Relaxed structures: P63/mmc Ti2AlN(10-10) on P42/mnm RuO2(100)

1 cell of Ti2AlN(10-10) on 3 of RuO2(100), with [1-210] along [001]; the film is strained by +4.5% and −1.5% in the plane and +0.0% along its normal. The learned potential PET-MAD placed the film on the substrate, for up to three pairs of terminations. DFT then relaxed up to 6 Å on each side of the interface, with the rest of the substrate held and the rest of the film rigid, and the same atoms of each slab alone.

The interface (10 Al, 10 N, 36 O, 18 Ru and 20 Ti atoms), relaxed in r2SCAN+rVV10:
94
Lattice="3.1103 0 0 0 13.4057 0 0 0 40.32" pbc="T T F"
O 3.109 1.589 7.095
O 3.109 6.058 7.095
O 3.109 10.526 7.095
Ru 1.554 2.157 8.023
Ru 1.554 6.625 8.023
Ru 1.554 11.094 8.023
O 0.001 3.132 8.868
O 0.001 7.601 8.868
O 0.001 12.069 8.868
O 1.555 0.871 9.395
O 1.555 5.34 9.395
O 1.555 9.808 9.395
Ru 0 0.006 10.264
Ru 0 4.475 10.264
Ru 0 8.943 10.264
O 1.556 3.604 11.132
O 1.556 8.073 11.132
O 1.556 12.541 11.132
O 0.001 1.369 11.643
O 0.001 5.838 11.643
O 0.001 10.306 11.643
Ru 1.555 2.234 12.507
Ru 1.555 6.703 12.507
Ru 1.555 11.171 12.507
O 0 3.104 13.376
O 0 7.572 13.376
O 0 12.041 13.376
O 1.555 0.869 13.872
O 1.555 5.338 13.872
O 1.555 9.806 13.872
Ru 0 8.956 14.723
Ru 0 13.404 14.725
Ru 0 4.439 14.769
O 1.555 3.537 15.636
O 1.555 8.096 15.559
O 1.555 12.532 15.579
O 0 5.845 16.127
O 0 10.332 16.089
O 0 1.277 16.167
Ru 1.555 6.802 16.922
Ru 1.555 2.165 17.009
Ru 1.555 11.211 16.956
O 0 3.049 17.805
O 0 7.662 17.795
O 0 12.059 17.83
O 1.556 9.848 18.3
O 1.556 5.625 18.573
O 1.556 0.781 18.717
Ru 0.001 4.541 19.145
Ru 0.001 8.996 19.137
Ru 0.001 13.03 19.514
O 1.556 3.242 20.204
O 1.556 8.237 20.208
O 1.556 11.849 20.313
Ti 1.556 6.301 20.427
Ti 1.556 1.313 20.578
Al 0.001 3.689 21.318
N 0.001 0.225 21.545
N 0.001 6.95 21.74
Ti 1.556 12.379 22.141
Ti 1.556 8.108 22.369
Ti 0.001 1.352 23.265
Ti 0.001 5.793 23.327
Al 0.001 10.261 23.322
Al 1.556 3.546 23.417
N 1.556 0.15 24.061
N 1.556 6.976 24.133
Ti 0.001 12.498 24.948
Ti 0.001 8.052 25.028
Al 0.001 3.537 25.461
Ti 1.556 1.319 25.839
Ti 1.556 5.763 25.848
Al 1.556 10.272 25.82
N 0.001 0.195 26.724
N 0.001 6.903 26.724
Al 1.556 3.546 27.595
Ti 1.555 8.023 27.58
Ti 1.557 12.473 27.58
Ti 0.002 1.331 28.425
Ti 0.002 5.76 28.424
Al 0.001 10.247 28.392
N 1.557 0.219 29.285
N 1.556 6.872 29.285
Al 0.004 3.546 30.134
Ti 0 8.025 30.127
Ti 0.002 12.47 30.124
Al 1.557 10.248 30.857
Ti 1.558 1.325 31.013
Ti 1.559 5.763 31.009
N 0.004 0.244 31.919
N 0.004 6.842 31.919
Ti 1.559 8 32.525
Ti 1.563 12.488 32.521
Al 0.002 10.243 33.203

The strained slab of P63/mmc Ti2AlN(10-10) alone (10 Al, 10 N and 20 Ti atoms), relaxed in r2SCAN+rVV10:
40
Lattice="3.1103 0 0 0 13.4057 0 0 0 26.88" pbc="T T F"
Al 0.003 3.504 6.88
Ti 1.558 1.288 7.615
Ti 1.558 5.72 7.615
N 0.003 0.089 8.243
N 0.003 6.919 8.243
Ti 1.558 7.965 9.168
Ti 1.558 12.449 9.169
Al 1.558 3.504 9.307
Ti 0.002 1.301 10.036
Ti 0.003 5.708 10.036
Al 0.003 10.207 10.032
N 1.558 0.131 10.879
N 1.558 6.878 10.879
Ti 0.002 8.001 11.742
Ti 0.003 12.413 11.743
Al 0.002 3.504 11.779
Ti 1.557 1.29 12.576
Ti 1.558 5.719 12.576
Al 1.558 10.206 12.552
N 0.002 0.152 13.442
N 0.002 6.86 13.442
Al 1.557 3.503 14.313
Ti 1.556 7.98 14.298
Ti 1.558 12.43 14.298
Ti 0.003 1.288 15.143
Ti 0.003 5.717 15.142
Al 0.003 10.204 15.11
N 1.559 0.176 16.003
N 1.558 6.829 16.003
Ti 0.001 7.982 16.845
Ti 0.003 12.427 16.842
Al 0.005 3.503 16.852
Al 1.558 10.205 17.575
Ti 1.559 1.282 17.731
Ti 1.561 5.72 17.727
N 0.005 0.201 18.637
N 0.005 6.799 18.637
Ti 1.56 7.957 19.243
Ti 1.564 12.445 19.239
Al 0.003 10.201 19.921
